Relaxed crystal structures

TlCrF4 (P4/mbm), relaxed in r2SCAN+U:
{"group": "P4/mbm", "cell": {"a": 5.254, "c": 6.467}, "sites": [["Tl", "2c", 0, 0.5, 0.5], ["Cr", "2a", 0, 0, 0], ["F", "4e", 0, 0, 0.2916], ["F", "4g", 0.3153, 0.8153, 0]]}

CrF3 (R-3c), relaxed in r2SCAN+U:
{"group": "R-3c", "cell": {"a": 4.918, "c": 13.295}, "sites": [["Cr", "6b", 0, 0, 0], ["F", "18e", 0.6312, 0, 0.25]]}

CrWF6 (R-3), relaxed in r2SCAN+U:
{"group": "R-3", "cell": {"a": 5.064, "c": 13.957}, "sites": [["Cr", "3a", 0, 0, 0], ["W", "3b", 0, 0, 0.5], ["F", "18f", 0.2952, 0.3175, 0.0796]]}

CrWF6 (I4/m), relaxed in r2SCAN+U:
{"group": "I4/m", "cell": {"a": 5.451, "c": 7.933}, "sites": [["Cr", "2a", 0, 0, 0], ["W", "2b", 0, 0, 0.5], ["F", "4e", 0, 0, 0.2399], ["F", "8h", 0.3023, 0.1762, 0]]}

CrWF6 (C2/m), relaxed in r2SCAN+U:
{"group": "I2/m", "cell": {"a": 5.27, "b": 5.638, "c": 7.511, "beta": 90.97}, "sites": [["Cr", "2a", 0, 0, 0], ["W", "2c", 0.5, 0.5, 0], ["F", "4i", 0.1285, 0, 0.2401], ["F", "8j", 0.2382, 0.2389, -0.062]]}

KCrMoF7 (Cm), relaxed in r2SCAN+U:
{"group": "Cm", "cell": {"a": 11.549, "b": 5.972, "c": 4.764, "beta": 123.5}, "sites": [["K", "2a", 0.634, 0, 0.5], ["Cr", "2a", -0.0023, 0, -0.0055], ["Mo", "2a", 0.2713, 0, 0.0201], ["F", "4b", 0.125, 0.2179, -0.0025], ["F", "4b", 0.8943, 0.2396, 0.0285], ["F", "2a", 0.13, 0, 0.4867], ["F", "2a", 0.875, 0, 0.5426], ["F", "2a", 0.3986, 0, 0.5081]]}

CrNbF6 (I4/m), relaxed in r2SCAN+U:
{"group": "I4/m", "cell": {"a": 5.508, "c": 8.606}, "sites": [["Cr", "2a", 0, 0, 0], ["Nb", "2b", 0, 0, 0.5], ["F", "4e", 0, 0, 0.2778], ["F", "8h", 0.3091, 0.186, 0]]}

CrWF6 (R-3), relaxed in r2SCAN:
{"group": "R-3", "cell": {"a": 5.017, "c": 13.965}, "sites": [["Cr", "3a", 0, 0, 0], ["W", "3b", 0, 0, 0.5], ["F", "18f", 0.3045, 0.3238, 0.0811]]}
